Relaxed surfaces of Fe5Si3 (P63/mcm)

Miller indices refer to the conventional cell with roughly a = 6.7 Å, c = 4.7 Å. A slab's termination, or an adsorbate's site, needn't be the most stable one. Unless it was free, the lattice is the bulk crystal's, which may come from another functional.

A (0001) slab with S added as an adsorbate (Fe40SSi24, net moment 0.1 μB), relaxed in r2SCAN with the first 34 atoms held:
65
Lattice="6.7972 0 0 0 11.5052 0 0 0 23.4816" pbc="T T F"
Fe 0.008 3.856 5.877
Fe 3.407 9.608 5.877
Si 2.767 0.061 6.921
Si 5.379 2.31 6.873
Si 2.053 3.409 6.867
Si 6.166 5.813 6.921
Si 1.98 8.062 6.873
Si 5.451 9.161 6.867
Fe 4.202 4.503 7.223
Fe 1.806 5.741 7.229
Fe 0.804 10.256 7.223
Fe 5.205 11.494 7.229
Fe 0.745 1.262 7.278
Fe 4.144 7.014 7.278
Fe 3.387 1.952 8.009
Fe 6.785 7.705 8.009
Fe 6.793 3.815 8.17
Fe 3.394 9.567 8.17
Fe 1.688 0.011 9.345
Fe 5.985 1.356 9.31
Si 4.775 3.453 9.347
Fe 2.609 4.388 9.308
Si 0.663 5.749 9.349
Fe 5.087 5.763 9.345
Fe 2.586 7.109 9.31
Si 1.376 9.205 9.347
Fe 6.008 10.14 9.308
Si 4.062 11.501 9.349
Si 1.379 2.309 9.373
Si 4.778 8.062 9.373
Fe 3.41 1.94 10.437
Fe 0.012 7.692 10.437
Fe 6.785 3.813 10.545
Fe 3.387 9.565 10.545
Si 2.026 3.462 11.577
Fe 1.71 5.754 11.621
Si 6.135 5.769 11.623
Si 2.029 8.057 11.636
Si 5.427 9.206 11.596
Fe 0.814 10.136 11.62
Fe 5.105 11.5 11.611
Si 2.715 0.005 11.673
Fe 0.786 1.36 11.676
Si 5.426 2.288 11.699
Fe 4.223 4.39 11.654
Fe 4.194 7.124 11.691
Fe 3.36 1.972 12.823
Fe 0.007 7.712 12.809
Fe 6.794 3.848 12.96
Fe 3.444 9.569 12.976
Fe 2.681 4.544 13.646
Fe 6.109 10.314 13.646
Fe 5 5.773 13.744
Fe 2.603 7.039 13.784
Fe 5.976 1.349 13.918
Fe 1.624 11.484 13.864
Si 4.074 0.008 13.97
Si 1.355 2.414 14.001
Si 0.647 5.717 14.042
Si 4.802 3.448 14.117
Si 4.772 8.116 14.126
Si 1.444 9.191 14.066
Fe 0.026 7.663 15.108
Fe 3.343 1.902 15.153
S 1.209 1.159 15.827

A (0001) slab with S added as an adsorbate (Fe40SSi24, net moment 1.5 μB), relaxed in r2SCAN with the first 34 atoms held:
65
Lattice="6.7972 0 0 0 11.5052 0 0 0 23.4816" pbc="T T F"
Fe 0.008 3.856 5.877
Fe 3.407 9.608 5.877
Si 2.767 0.061 6.921
Si 5.379 2.31 6.873
Si 2.053 3.409 6.867
Si 6.166 5.813 6.921
Si 1.98 8.062 6.873
Si 5.451 9.161 6.867
Fe 4.202 4.503 7.223
Fe 1.806 5.741 7.229
Fe 0.804 10.256 7.223
Fe 5.205 11.494 7.229
Fe 0.745 1.262 7.278
Fe 4.144 7.014 7.278
Fe 3.387 1.952 8.009
Fe 6.785 7.705 8.009
Fe 6.793 3.815 8.17
Fe 3.394 9.567 8.17
Fe 1.688 0.011 9.345
Fe 5.985 1.356 9.31
Si 4.775 3.453 9.347
Fe 2.609 4.388 9.308
Si 0.663 5.749 9.349
Fe 5.087 5.763 9.345
Fe 2.586 7.109 9.31
Si 1.376 9.205 9.347
Fe 6.008 10.14 9.308
Si 4.062 11.501 9.349
Si 1.379 2.309 9.373
Si 4.778 8.062 9.373
Fe 3.41 1.94 10.437
Fe 0.012 7.692 10.437
Fe 6.785 3.813 10.545
Fe 3.387 9.565 10.545
Si 2.733 0 11.613
Si 5.421 2.309 11.627
Fe 4.201 4.402 11.628
Fe 1.686 5.744 11.604
Fe 4.192 7.126 11.628
Si 5.428 9.206 11.598
Fe 5.112 11.503 11.642
Fe 0.788 1.359 11.693
Si 2.028 3.472 11.655
Si 6.099 5.756 11.672
Si 2.046 8.023 11.682
Fe 0.827 10.131 11.664
Fe 3.401 1.915 12.799
Fe 0.018 7.702 12.804
Fe 0.003 3.795 12.96
Fe 3.41 9.578 12.963
Fe 1.61 0.023 13.743
Fe 6.085 10.282 13.684
Fe 5.978 1.287 13.778
Fe 2.597 4.405 13.818
Si 0.636 5.709 13.938
Fe 5.074 5.833 13.9
Fe 2.642 7.013 13.858
Si 4.802 3.476 13.999
Si 4.808 8.161 14.009
Si 1.347 2.349 14.114
Si 1.437 9.199 14.11
Si 4.045 11.442 14.086
Fe 3.43 1.94 15.097
Fe 0.009 7.634 15.09
S 3.501 5.635 15.489

A (0001) slab with N added as an adsorbate (Fe40NSi24, net moment 0.5 μB), relaxed in RPBE with the first 46 atoms held:
65
Lattice="6.8027 0 0 0 11.6239 0 0 0 23.5954" pbc="T T F"
Fe 0.005 3.889 5.898
Fe 3.407 9.701 5.898
Si 2.761 0.054 6.91
Si 5.387 2.328 6.894
Si 2.066 3.467 6.897
Si 6.162 5.866 6.91
Si 1.985 8.14 6.894
Si 5.467 9.279 6.897
Fe 5.216 0.002 7.276
Fe 0.745 1.276 7.299
Fe 4.205 4.545 7.259
Fe 1.815 5.814 7.276
Fe 4.146 7.088 7.299
Fe 0.803 10.357 7.259
Fe 3.38 1.953 8.021
Fe 6.781 7.765 8.021
Fe 6.797 3.864 8.185
Fe 3.396 9.676 8.185
Fe 1.678 0.006 9.402
Si 4.079 0 9.39
Fe 5.978 1.405 9.389
Si 1.366 2.326 9.404
Si 4.765 3.485 9.377
Fe 2.595 4.398 9.368
Si 0.677 5.812 9.39
Fe 5.079 5.818 9.402
Fe 2.577 7.217 9.389
Si 4.768 8.138 9.404
Si 1.364 9.297 9.377
Fe 5.997 10.21 9.368
Fe 3.41 1.948 10.499
Fe 0.008 7.76 10.499
Fe 6.795 3.864 10.597
Fe 3.393 9.675 10.597
Si 2.724 0 11.705
Fe 0.806 1.414 11.727
Si 5.439 2.327 11.718
Si 2.035 3.486 11.691
Fe 4.226 4.407 11.706
Fe 1.724 5.806 11.693
Si 6.125 5.812 11.705
Fe 4.208 7.226 11.727
Si 2.038 8.139 11.718
Si 5.436 9.298 11.691
Fe 0.824 10.219 11.706
Fe 5.125 11.618 11.693
Fe 3.419 1.951 12.907
Fe 6.798 7.791 12.926
Fe 3.415 9.675 13.043
Fe 6.799 3.828 13.052
Fe 1.585 0.105 13.8
Fe 6.029 1.237 13.834
Fe 2.682 4.51 13.795
Fe 4.967 5.813 13.79
Fe 6.001 10.339 13.802
Si 0.659 5.725 14.02
Fe 2.493 7.242 14.118
Si 1.353 2.401 14.221
Si 4.825 3.489 14.215
Si 4.728 8.135 14.18
Si 1.392 9.498 14.244
Si 4.009 11.57 14.18
Fe 3.408 1.936 15.193
Fe 0.046 7.587 15.206
N 1.676 8.295 15.514

A (0001) slab with N added as an adsorbate (Fe40NSi24, net moment 3.1 μB), relaxed in RPBE with the first 46 atoms held:
65
Lattice="6.8027 0 0 0 11.6239 0 0 0 23.5954" pbc="T T F"
Fe 0.005 3.889 5.898
Fe 3.407 9.701 5.898
Si 2.761 0.054 6.91
Si 5.387 2.328 6.894
Si 2.066 3.467 6.897
Si 6.162 5.866 6.91
Si 1.985 8.14 6.894
Si 5.467 9.279 6.897
Fe 5.216 0.002 7.276
Fe 0.745 1.276 7.299
Fe 4.205 4.545 7.259
Fe 1.815 5.814 7.276
Fe 4.146 7.088 7.299
Fe 0.803 10.357 7.259
Fe 3.38 1.953 8.021
Fe 6.781 7.765 8.021
Fe 6.797 3.864 8.185
Fe 3.396 9.676 8.185
Fe 1.678 0.006 9.402
Si 4.079 0 9.39
Fe 5.978 1.405 9.389
Si 1.366 2.326 9.404
Si 4.765 3.485 9.377
Fe 2.595 4.398 9.368
Si 0.677 5.812 9.39
Fe 5.079 5.818 9.402
Fe 2.577 7.217 9.389
Si 4.768 8.138 9.404
Si 1.364 9.297 9.377
Fe 5.997 10.21 9.368
Fe 3.41 1.948 10.499
Fe 0.008 7.76 10.499
Fe 6.795 3.864 10.597
Fe 3.393 9.675 10.597
Si 2.724 0 11.705
Fe 0.806 1.414 11.727
Si 5.439 2.327 11.718
Si 2.035 3.486 11.691
Fe 4.226 4.407 11.706
Fe 1.724 5.806 11.693
Si 6.125 5.812 11.705
Fe 4.208 7.226 11.727
Si 2.038 8.139 11.718
Si 5.436 9.298 11.691
Fe 0.824 10.219 11.706
Fe 5.125 11.618 11.693
Fe 3.386 1.95 12.901
Fe 0.012 7.761 12.91
Fe 0.014 3.865 13.071
Fe 3.397 9.665 13.069
Fe 6.01 1.265 13.844
Fe 6.086 10.367 13.788
Fe 1.594 11.621 13.834
Fe 2.642 4.476 13.911
Fe 4.95 5.844 13.908
Fe 2.605 7.095 13.921
Si 4.831 3.425 14.11
Si 0.591 5.782 14.103
Si 4.803 8.238 14.123
Si 1.343 2.359 14.2
Si 1.426 9.279 14.222
Si 4.051 11.568 14.153
N 3.418 5.801 14.854
Fe 3.417 1.916 15.196
Fe 6.79 7.731 15.196
